Relaxed crystal structures

Ti4In3B2 (P63/mmc), relaxed in r2SCAN:
{"group": "P6_3/mmc", "cell": {"a": 3.259, "c": 34.029}, "sites": [["Ti", "4f", "1/3", "2/3", 0.1119], ["Ti", "4f", "1/3", "2/3", 0.6784], ["In", "2b", 0, 0, 0.25], ["In", "4e", 0, 0, 0.0421], ["B", "4e", 0, 0, 0.1449]]}

Ti4In3B2 (Cmmm), relaxed in r2SCAN:
{"group": "Cmmm", "cell": {"a": 3.018, "b": 29.905, "c": 3.121}, "sites": [["In", "2a", 0, 0, 0], ["Ti", "4j", 0.5, 0.0696, 0.5], ["In", "4i", 0, 0.1371, 0], ["Ti", "4j", 0.5, 0.2079, 0.5], ["B", "4i", 0, 0.2373, 0]]}

Ti4In3B2 (Pm), relaxed in r2SCAN:
{"group": "Pm", "cell": {"a": 5.278, "b": 3.046, "c": 17.792, "beta": 91.36}, "sites": [["B", "1a", 0.3333, 0, 0], ["B", "1a", 0.6685, 0, 0.0023], ["B", "1b", 0.8352, 0.5, 0.001], ["B", "1b", 0.1671, 0.5, 0.001], ["Ti", "1a", 0.0096, 0, 0.0888], ["Ti", "1b", 0.5067, 0.5, 0.0866], ["Ti", "1a", -0.011, 0, 0.9129], ["Ti", "1b", 0.4989, 0.5, 0.9145], ["In", "1a", 0.3553, 0, 0.2222], ["In", "1b", 0.8437, 0.5, 0.2245], ["Ti", "1a", 0.6673, 0, 0.3664], ["In", "1b", 0.1634, 0.5, 0.3693], ["Ti", "1a", -0.0049, 0, 0.5054], ["In", "1b", 0.5005, 0.5, 0.5037], ["Ti", "1a", 0.3233, 0, 0.6405], ["In", "1b", 0.8257, 0.5, 0.6421], ["Ti", "1a", 0.6428, 0, 0.7778], ["In", "1b", 0.163, 0.5, 0.7809]]}

Ti4In3B2 (P4/mmm), relaxed in r2SCAN:
{"group": "P4/mmm", "cell": {"a": 9.391, "c": 3.208}, "sites": [["Ti", "4k", 0.1897, 0.1897, 0.5], ["Ti", "4o", 0.2512, 0.5, 0.5], ["In", "1a", 0, 0, 0], ["In", "1c", 0.5, 0.5, 0], ["In", "4l", 0.3564, 0, 0], ["B", "4j", 0.3106, 0.3106, 0]]}

Ti4In3B2 (P-6m2), relaxed in r2SCAN:
{"group": "P-6m2", "cell": {"a": 3.082, "c": 17.543}, "sites": [["B", "1c", "1/3", "2/3", 0], ["B", "1e", "2/3", "1/3", 0], ["Ti", "2g", 0, 0, 0.087], ["In", "2h", "1/3", "2/3", 0.2251], ["Ti", "2g", 0, 0, 0.3626], ["In", "1f", "2/3", "1/3", 0.5]]}

Ti4In3B2 (Pmmm), relaxed in r2SCAN:
{"group": "Pmmm", "cell": {"a": 3.004, "b": 3.103, "c": 30.464}, "sites": [["Ti", "1a", 0, 0, 0], ["B", "2t", 0.5, 0.5, 0.0299], ["B", "2r", 0, 0.5, 0.0573], ["Ti", "2s", 0.5, 0, 0.0851], ["In", "2r", 0, 0.5, 0.1553], ["Ti", "2s", 0.5, 0, 0.2221], ["In", "2r", 0, 0.5, 0.2905], ["Ti", "2s", 0.5, 0, 0.3602], ["In", "2r", 0, 0.5, 0.4301], ["Ti", "1d", 0.5, 0, 0.5]]}

Ti4In3B2 (Pm), relaxed in r2SCAN:
{"group": "Pm", "cell": {"a": 5.293, "b": 3.046, "c": 53, "beta": 89.04}, "sites": [["B", "1a", 0.3333, 0, 0], ["B", "1a", 0.6675, 0, -0.001], ["B", "1b", 0.8338, 0.5, -0.0006], ["B", "1b", 0.1667, 0.5, -0.0005], ["B", "1a", 0.3089, 0, 0.1489], ["B", "1a", 0.6422, 0, 0.1489], ["B", "1b", 0.8089, 0.5, 0.1489], ["B", "1b", 0.1422, 0.5, 0.1489], ["B", "1a", 0.284, 0, 0.2981], ["B", "1a", 0.6175, 0, 0.2982], ["B", "1b", 0.7841, 0.5, 0.2981], ["B", "1b", 0.1173, 0.5, 0.2981], ["Ti", "1a", 0.0119, 0, 0.9699], ["Ti", "1b", 0.4991, 0.5, 0.9704], ["Ti", "1a", 0.9931, 0, 0.0285], ["Ti", "1b", 0.4977, 0.5, 0.0285], ["Ti", "1a", 0.9805, 0, 0.1199], ["Ti", "1b", 0.4803, 0.5, 0.1199], ["Ti", "1a", 0.9707, 0, 0.1778], ["Ti", "1b", 0.4708, 0.5, 0.1779], ["Ti", "1a", 0.9554, 0, 0.2692], ["Ti", "1b", 0.4558, 0.5, 0.2692], ["Ti", "1a", 0.9473, 0, 0.3271], ["Ti", "1b", 0.4444, 0.5, 0.3272], ["In", "1a", 0.6549, 0, 0.0743], ["In", "1b", 0.1552, 0.5, 0.0741], ["In", "1a", 0.6303, 0, 0.2235], ["In", "1b", 0.1304, 0.5, 0.2235], ["In", "1a", 0.6141, 0, 0.3717], ["In", "1b", 0.1051, 0.5, 0.3729], ["Ti", "1a", 0.9294, 0, 0.4204], ["In", "1b", 0.4256, 0.5, 0.4203], ["Ti", "1a", 0.2382, 0, 0.4663], ["In", "1b", 0.7407, 0.5, 0.4661], ["Ti", "1a", 0.5474, 0, 0.5119], ["In", "1b", 0.0473, 0.5, 0.512], ["Ti", "1a", 0.856, 0, 0.5577], ["In", "1b", 0.3564, 0.5, 0.5578], ["Ti", "1a", 0.1651, 0, 0.6035], ["In", "1b", 0.6652, 0.5, 0.6035], ["Ti", "1a", 0.4739, 0, 0.6493], ["In", "1b", 0.974, 0.5, 0.6493], ["Ti", "1a", 0.7832, 0, 0.6952], ["In", "1b", 0.2828, 0.5, 0.6952], ["Ti", "1a", 0.0913, 0, 0.741], ["In", "1b", 0.5916, 0.5, 0.7409], ["Ti", "1a", 0.4018, 0, 0.7868], ["In", "1b", 0.9012, 0.5, 0.7869], ["Ti", "1a", 0.7077, 0, 0.8328], ["In", "1b", 0.2101, 0.5, 0.8325], ["Ti", "1a", 0.0213, 0, 0.8781], ["In", "1b", 0.5217, 0.5, 0.8788], ["Ti", "1a", 0.3187, 0, 0.9245], ["In", "1b", 0.8282, 0.5, 0.9254]]}

Ti4In3B2 (C2/m), relaxed in r2SCAN:
{"group": "C2/m", "cell": {"a": 10.659, "b": 6.131, "c": 17.69, "beta": 96.01}, "sites": [["In", "2a", 0, 0, 0], ["In", "2b", 0, 0.5, 0], ["Ti", "4e", 0.25, 0.25, 0], ["In", "4i", 0.1914, 0, 0.1369], ["Ti", "4i", 0.6875, 0, 0.1375], ["Ti", "8j", 0.4336, 0.2523, 0.1352], ["In", "4i", 0.3812, 0, 0.2778], ["In", "4i", 0.8769, 0, 0.2749], ["In", "8j", 0.1256, 0.2539, 0.2768], ["Ti", "4i", 0.2348, 0, 0.4131], ["Ti", "4i", 0.7351, 0, 0.4129], ["Ti", "8j", 0.4848, 0.2508, 0.4132], ["B", "4i", 0.0833, 0, 0.4994], ["B", "4i", 0.4168, 0, 0.5006], ["B", "8j", 0.1667, 0.2501, 0.5006]]}

Ti4In3B2 (C2/m), relaxed in r2SCAN:
{"group": "C2/m", "cell": {"a": 76.212, "b": 3.008, "c": 5.194, "beta": 95.22}, "sites": [["Ti", "4i", 0.0144, 0, 0.18], ["Ti", "4i", 0.0804, 0, 0.2561], ["Ti", "4i", 0.1112, 0, 0.6093], ["Ti", "4i", 0.1435, 0, 0.9621], ["Ti", "4i", 0.1762, 0, 0.3199], ["Ti", "4i", 0.2076, 0, 0.6888], ["Ti", "4i", 0.2499, 0, 0.751], ["Ti", "4i", 0.2918, 0, 0.8014], ["In", "4i", 0.3233, 0, 0.1635], ["In", "4i", 0.3563, 0, 0.5348], ["In", "4i", 0.3887, 0, 0.8972], ["In", "4i", 0.4232, 0, 0.254], ["In", "4i", 0.4525, 0, 0.7848], ["In", "4i", 0.4817, 0, 0.3166], ["B", "4i", 0.2284, 0, 0.0538], ["B", "4i", 0.2288, 0, 0.3888], ["B", "4i", 0.2716, 0, 0.1123], ["B", "4i", 0.2715, 0, 0.4451]]}
